Relaxed structures: P63/mmc Sm(0001) on Im-3m W(110)

5 cells of Sm(0001) on 8 of W(110), with [1-100] along [001]; the film is strained by +0.4% and −1.6% in the plane and +0.4% along its normal. The learned potential PET-MAD placed the film on the substrate, for up to three pairs of terminations. DFT then relaxed up to 6 Å on each side of the interface, with the rest of the substrate held and the rest of the film rigid, and the same atoms of each slab alone.

The interface (Sm20W48), relaxed in r2SCAN+rVV10:
68
Lattice="-3.6475 -5.1584 0 5.4713 -7.7376 0 0 0 35.84" pbc="T T F"
W -0.911 -9.024 6.741
W 1.825 -9.024 6.741
W -1.823 -6.445 6.741
W 0.913 -6.445 6.741
W 3.648 -6.445 6.741
W -2.735 -3.866 6.741
W 0.001 -3.866 6.741
W -0.911 -1.287 6.741
W 0.913 -10.315 8.892
W 0.001 -7.736 8.892
W 2.737 -7.736 8.892
W -3.646 -5.157 8.892
W -0.911 -5.157 8.892
W 1.825 -5.157 8.892
W -1.823 -2.578 8.892
W 0.913 -2.578 8.892
W 1.824 -9.027 11.12
W -1.824 -6.448 11.12
W 0.912 -6.448 11.12
W 3.647 -6.448 11.12
W -2.736 -3.869 11.12
W 0 -3.869 11.12
W 2.736 -3.869 11.12
W -0.912 -1.29 11.12
W 5.467 -7.739 13.349
W 0.908 -10.32 13.357
W 3.643 -10.317 13.357
W -0.003 -7.74 13.354
W 2.732 -7.739 13.35
W -0.914 -5.159 13.354
W 1.821 -5.163 13.351
W 0.909 -2.578 13.353
W 1.812 -9.032 15.586
W 4.556 -9.022 15.584
W -1.835 -6.452 15.581
W 3.639 -6.457 15.582
W 0.914 -6.448 15.586
W -2.736 -3.871 15.583
W -0.005 -3.879 15.579
W 2.728 -3.863 15.584
W 0.914 -10.275 17.738
W -1.844 -2.638 17.743
W -0.072 -7.763 17.77
W 2.748 -7.743 17.828
W 5.444 -7.737 17.822
W -0.862 -5.156 17.769
W 1.824 -5.206 17.805
W 0.885 -2.535 17.789
Sm 3.981 -9.371 20.404
Sm 0.998 -7.255 20.415
Sm 4.159 -5.953 20.45
Sm 1.381 -3.76 20.441
Sm -1.945 -5.374 20.464
Sm 1.844 -9.265 23.421
Sm 5.124 -7.731 23.435
Sm -1.065 -7.22 23.423
Sm 2.176 -5.648 23.441
Sm -0.726 -3.578 23.407
Sm 0.65 -10.929 26.331
Sm 3.933 -9.381 26.331
Sm 1.015 -7.318 26.331
Sm -1.903 -5.255 26.331
Sm 1.38 -3.707 26.331
Sm 2.731 -11.085 29.125
Sm -0.187 -9.021 29.125
Sm 3.096 -7.474 29.125
Sm 0.178 -5.411 29.125
Sm 0.543 -1.8 29.125

The strained slab of P63/mmc Sm(0001) alone (Sm20), relaxed in r2SCAN+rVV10:
20
Lattice="-3.6475 -5.1584 0 5.4713 -7.7376 0 0 0 21.6" pbc="T T F"
Sm 0.591 -10.982 6.486
Sm 3.875 -9.434 6.484
Sm 0.957 -7.371 6.486
Sm -1.962 -5.307 6.487
Sm 1.321 -3.76 6.487
Sm 1.785 -9.305 9.278
Sm 5.067 -7.757 9.279
Sm -1.133 -7.241 9.278
Sm 2.15 -5.693 9.279
Sm -0.769 -3.63 9.278
Sm 0.6 -10.982 12.248
Sm 3.883 -9.434 12.248
Sm 0.965 -7.371 12.248
Sm -1.953 -5.308 12.248
Sm 1.329 -3.76 12.248
Sm 2.681 -11.138 15.042
Sm -0.237 -9.074 15.042
Sm 3.046 -7.527 15.042
Sm 0.128 -5.464 15.042
Sm 0.493 -1.853 15.042
